Relaxed crystal structures

TlSmSe2 (R-3m), relaxed in r2SCAN:
{"group": "R-3m", "cell": {"a": 4.249, "c": 23.203}, "sites": [["Sm", "3a", 0, 0, 0], ["Tl", "3b", 0, 0, 0.5], ["Se", "6c", 0, 0, 0.2638]]}

TlNdSe2 (R-3m), relaxed in r2SCAN:
{"group": "R-3m", "cell": {"a": 4.308, "c": 23.176}, "sites": [["Nd", "3a", 0, 0, 0], ["Tl", "3b", 0, 0, 0.5], ["Se", "6c", 0, 0, 0.2629]]}

TlNdSe2 (R-3m), relaxed in r2SCANh:
{"group": "R-3m", "cell": {"a": 4.305, "c": 23.183}, "sites": [["Nd", "3a", 0, 0, 0], ["Tl", "3b", 0, 0, 0.5], ["Se", "6c", 0, 0, 0.2629]]}

TlCeSe2 (R-3m), relaxed in r2SCAN:
{"group": "R-3m", "cell": {"a": 4.368, "c": 23.032}, "sites": [["Ce", "3a", 0, 0, 0], ["Tl", "3b", 0, 0, 0.5], ["Se", "6c", 0, 0, 0.2631]]}

TlLaSe2 (P63/mmc), relaxed in r2SCAN:
{"group": "P6_3/mmc", "cell": {"a": 4.404, "c": 15.459}, "sites": [["La", "2a", 0, 0, 0], ["Tl", "2d", "1/3", "2/3", 0.75], ["Se", "4f", "1/3", "2/3", 0.1059]]}

TlGdSe2 (P63/mmc), relaxed in r2SCAN:
{"group": "P6_3/mmc", "cell": {"a": 4.204, "c": 15.545}, "sites": [["Gd", "2a", 0, 0, 0], ["Tl", "2d", "1/3", "2/3", 0.75], ["Se", "4f", "1/3", "2/3", 0.1028]]}

TlGdSe2 (Fd-3m), relaxed in r2SCAN:
{"group": "Fd-3m", "origin": 2, "cell": {"a": 12.37}, "sites": [["Tl", "16c", 0, 0, 0], ["Gd", "16d", 0.5, 0.5, 0.5], ["Se", "32e", 0.2638, 0.2638, 0.2638]]}
